Relaxed crystal structures

BeMoN2 (P63mc), relaxed in r2SCAN+rVV10:
{"group": "P6_3mc", "cell": {"a": 2.837, "c": 10.036}, "sites": [["Mo", "2a", 0, 0, 0.25], ["N", "2b", "1/3", "2/3", 0.1269], ["N", "2b", "1/3", "2/3", 0.389], ["Be", "2b", "2/3", "1/3", 0.466]]}

MoN2H2 (P63/mmc), relaxed in r2SCAN+rVV10:
{"group": "P6_3/mmc", "cell": {"a": 2.924, "c": 10.747}, "sites": [["Mo", "2b", 0, 0, 0.25], ["N", "4f", "1/3", "2/3", 0.1376], ["H", "4f", "1/3", "2/3", 0.0434]]}

CrN2H2 (P63/mmc), relaxed in r2SCAN+rVV10:
{"group": "P6_3/mmc", "cell": {"a": 2.72, "c": 11.113}, "sites": [["Cr", "2b", 0, 0, 0.25], ["N", "4f", "1/3", "2/3", 0.1485], ["H", "4f", "1/3", "2/3", 0.0572]]}

VReN4H4 (Pmma), relaxed in r2SCAN+rVV10:
{"group": "Pmma", "cell": {"a": 10.898, "b": 2.845, "c": 4.924}, "sites": [["V", "2e", 0.25, 0, -0.002], ["Re", "2f", 0.25, 0.5, 0.4994], ["N", "4i", 0.1416, 0, 0.325], ["N", "4j", 0.1428, 0.5, 0.8359], ["H", "4i", 0.0488, 0, 0.335], ["H", "4j", 0.0499, 0.5, 0.8298]]}

BeMoN2 (R3m), relaxed in r2SCAN+rVV10:
{"group": "R3m", "cell": {"a": 2.835, "c": 15.092}, "sites": [["Mo", "3a", 0, 0, 0], ["N", "3a", 0, 0, 0.5846], ["N", "3a", 0, 0, 0.7591], ["Be", "3a", 0, 0, 0.4771]]}

MgMo2N4H2 (P-3m1), relaxed in r2SCAN+rVV10:
{"group": "P-3m1", "cell": {"a": 2.912, "c": 10.659}, "sites": [["Mg", "1a", 0, 0, 0], ["N", "2d", "1/3", "2/3", 0.1252], ["Mo", "2d", "2/3", "1/3", 0.2456], ["N", "2d", "1/3", "2/3", 0.3595], ["H", "2d", "1/3", "2/3", 0.4547]]}

VTcN4H4 (Pmma), relaxed in r2SCAN+rVV10:
{"group": "Pmma", "cell": {"a": 10.875, "b": 2.838, "c": 4.921}, "sites": [["V", "2e", 0.25, 0, -0.0011], ["Tc", "2f", 0.25, 0.5, 0.4991], ["N", "4i", 0.142, 0, 0.3223], ["N", "4j", 0.1431, 0.5, 0.8375], ["H", "4i", 0.0489, 0, 0.3357], ["H", "4j", 0.0499, 0.5, 0.8303]]}

VTcN4H4 (Pmma), relaxed in r2SCAN:
{"group": "Pmma", "cell": {"a": 11.438, "b": 2.842, "c": 4.928}, "sites": [["V", "2e", 0.25, 0, -0.0021], ["Tc", "2f", 0.25, 0.5, 0.4982], ["N", "4i", 0.1474, 0, 0.3216], ["N", "4j", 0.1485, 0.5, 0.8364], ["H", "4i", 0.059, 0, 0.3359], ["H", "4j", 0.0599, 0.5, 0.8285]]}

CrMo2N6H6 (P63/mcm), relaxed in r2SCAN+rVV10:
{"group": "P6_3/mcm", "cell": {"a": 4.961, "c": 10.892}, "sites": [["Cr", "2a", 0, 0, 0.25], ["Mo", "4c", "1/3", "2/3", 0.25], ["N", "12k", 0.3216, 0, 0.1417], ["H", "12k", 0.3167, 0, 0.0487]]}

Al2Mo3N6 (P63/mcm), relaxed in r2SCAN+rVV10:
{"group": "P6_3/mcm", "cell": {"a": 4.921, "c": 10.066}, "sites": [["Al", "4d", "1/3", "2/3", 0], ["Mo", "6g", 0.6747, 0, 0.25], ["N", "12k", 0.351, 0, 0.1202]]}

OsV2N6H6 (P63/mcm), relaxed in r2SCAN+rVV10:
{"group": "P6_3/mcm", "cell": {"a": 4.896, "c": 10.873}, "sites": [["Os", "2a", 0, 0, 0.25], ["V", "4c", "1/3", "2/3", 0.25], ["N", "12k", 0.3404, 0, 0.1432], ["H", "12k", 0.3261, 0, 0.0502]]}

VTcN4H4 (Pbcm), relaxed in r2SCAN+rVV10:
{"group": "Pbcm", "cell": {"a": 5.679, "b": 4.919, "c": 10.853}, "sites": [["V", "4d", 0.1237, 0.2499, 0.25], ["Tc", "4d", 0.6247, 0.251, 0.25], ["N", "8e", 0.1198, 0.58, 0.1435], ["N", "8e", 0.6321, 0.589, 0.1413], ["H", "8e", 0.1261, 0.5863, 0.0502], ["H", "8e", 0.625, 0.5808, 0.048]]}

VTcN4H4 (Pm), relaxed in r2SCAN+rVV10:
{"group": "Pm", "cell": {"a": 5.05, "b": 2.855, "c": 5.389, "beta": 88.98}, "sites": [["V", "1a", 0.03, 0, 0], ["Tc", "1b", 0.4587, 0.5, 0.0123], ["N", "1a", 0.3182, 0, 0.2469], ["N", "1b", 0.8209, 0.5, 0.1916], ["N", "1a", 0.6751, 0, 0.8159], ["N", "1b", 0.1461, 0.5, 0.774], ["H", "1a", 0.3492, 0, 0.4331], ["H", "1b", 0.8278, 0.5, 0.3799], ["H", "1a", 0.6675, 0, 0.6274], ["H", "1b", 0.1393, 0.5, 0.5857]]}
